Relaxed crystal structures

Ti4CoIr (P4/mmm), relaxed in r2SCAN:
{"group": "P4/mmm", "cell": {"a": 3.025, "c": 19.645}, "sites": [["Ti", "1a", 0, 0, 0], ["Ti", "1b", 0, 0, 0.5], ["Ti", "2g", 0, 0, 0.1644], ["Ti", "2h", 0.5, 0.5, 0.2537], ["Ti", "2h", 0.5, 0.5, 0.4043], ["Co", "2g", 0, 0, 0.3298], ["Ir", "2h", 0.5, 0.5, 0.0804]]}

Ti4CoIr (F-43m), relaxed in r2SCAN:
{"group": "F-43m", "cell": {"a": 11.382}, "sites": [["Ti", "24f", 0.1956, 0, 0], ["Ti", "24g", 0.5639, 0.25, 0.25], ["Ti", "16e", 0.3554, 0.3554, 0.3554], ["Co", "16e", 0.1427, 0.1427, 0.1427], ["Ir", "16e", 0.586, 0.586, 0.586]]}

Ti4CoIr (P4/mmm), relaxed in r2SCAN:
{"group": "P4/mmm", "cell": {"a": 3.033, "c": 9.688}, "sites": [["Ir", "1a", 0, 0, 0], ["Ti", "2h", 0.5, 0.5, 0.165], ["Ti", "2g", 0, 0, 0.3474], ["Co", "1d", 0.5, 0.5, 0.5]]}

Ti4CoIr (Cmmm), relaxed in r2SCAN:
{"group": "Cmmm", "cell": {"a": 4.298, "b": 9.722, "c": 4.296}, "sites": [["Ir", "2a", 0, 0, 0], ["Co", "2c", 0.5, 0, 0.5], ["Ti", "4i", 0, 0.3414, 0], ["Ti", "4j", 0, 0.1578, 0.5]]}

Ti4CoIr (P4/nbm), relaxed in r2SCAN:
{"group": "P4/nbm", "origin": 1, "cell": {"a": 5.988, "c": 5.297}, "sites": [["Co", "2a", 0, 0, 0], ["Ir", "2b", 0, 0, 0.5], ["Ti", "8m", 0.1689, 0.6689, 0.2381]]}

Ti4CoIr (I41md), relaxed in r2SCAN:
{"group": "I4_1md", "cell": {"a": 8.072, "c": 11.358}, "sites": [["Ti", "4a", 0, 0, 0.315], ["Ti", "4a", 0, 0, 0.9405], ["Ti", "16c", 0.1897, 0.1859, 0.1345], ["Ti", "8b", 0, 0.2837, 0.7613], ["Co", "8b", 0, 0.2099, 0.5487], ["Ir", "8b", 0, 0.3315, 0.9823]]}

Ti4CoIr (P42/mmc), relaxed in r2SCAN:
{"group": "P4_2/mmc", "cell": {"a": 4.937, "c": 14.586}, "sites": [["Co", "2e", 0, 0, 0.25], ["Ti", "4g", 0, 0, 0.0882], ["Co", "2c", 0, 0.5, 0], ["Ir", "4i", 0, 0.5, 0.3343], ["Ti", "4k", 0.2532, 0.5, 0.5], ["Ti", "8p", 0.5, 0.2484, 0.333]]}

Ti4CoIr (P3m1), relaxed in r2SCAN:
{"group": "P3m1", "cell": {"a": 4.388, "c": 5.393}, "sites": [["Ti", "1a", 0, 0, 0], ["Ir", "1b", "1/3", "2/3", 0.17], ["Ti", "1c", "2/3", "1/3", 0.3288], ["Ti", "1a", 0, 0, 0.5004], ["Ti", "1b", "1/3", "2/3", 0.6841], ["Co", "1c", "2/3", "1/3", 0.8311]]}

Ti4CoIr (C2/m), relaxed in r2SCAN:
{"group": "C2/m", "cell": {"a": 10.181, "b": 3.028, "c": 6.088, "beta": 107.32}, "sites": [["Ir", "2a", 0, 0, 0], ["Co", "2c", 0, 0, 0.5], ["Ti", "4i", 0.656, 0, 0.3338], ["Ti", "4i", 0.6604, 0, 0.8249]]}

Ti4CoIr (I41/amd), relaxed in r2SCAN:
{"group": "I4_1/amd", "origin": 1, "cell": {"a": 4.298, "c": 19.433}, "sites": [["Ir", "4a", 0, 0, 0], ["Co", "4b", 0, 0, 0.5], ["Ti", "8e", 0, 0, 0.1707], ["Ti", "8e", 0, 0, 0.3289]]}

Ti4CoIr (Pmn21), relaxed in r2SCAN:
{"group": "Pmn2_1", "cell": {"a": 4.23, "b": 5.983, "c": 7.421}, "sites": [["Ti", "2a", 0, 0.7613, 0.69], ["Ti", "2a", 0, 0.2617, 0.8279], ["Ti", "2a", 0, 0.8739, 0.0836], ["Ti", "2a", 0, 0.4287, 0.4177], ["Co", "2a", 0, 0.4879, 0.0871], ["Ir", "2a", 0, 0.9995, 0.4155]]}
